Relaxed point defects in TiNNbC (P4/mmm)

Each is one defect in a periodic cell, named by the atoms that it adds and removes. Nearby atoms may have rearranged, and its site needn't be the most stable one. Unless it was free, the lattice is the bulk crystal's, which may come from another functional.

One interstitial H atom (C4HN4Nb4Ti4), relaxed in r2SCAN with the lattice free:
17
Lattice="3.0881 3.1278 -4.3713 -6.224 0 -0.0338 -3.0881 3.1278 4.3712" pbc="T T T"
Ti -0.004 3.092 -4.29
Nb 1.494 1.576 -2.167
C -3.136 3.092 -2.181
C 0.002 3.092 -2.21
Nb 1.494 4.609 -2.167
Nb -1.508 1.628 -2.137
Nb -1.508 4.557 -2.137
Ti -0.095 3.092 -0.142
N -4.684 1.523 -0.004
N -1.573 1.533 0.02
Ti -3.142 3.092 0.006
N -4.684 4.662 -0.004
N -1.573 4.652 0.02
Ti -6.209 6.22 -0.005
H -5.414 3.093 1.48
C -6.26 3.093 2.213
C -3.109 3.092 2.208
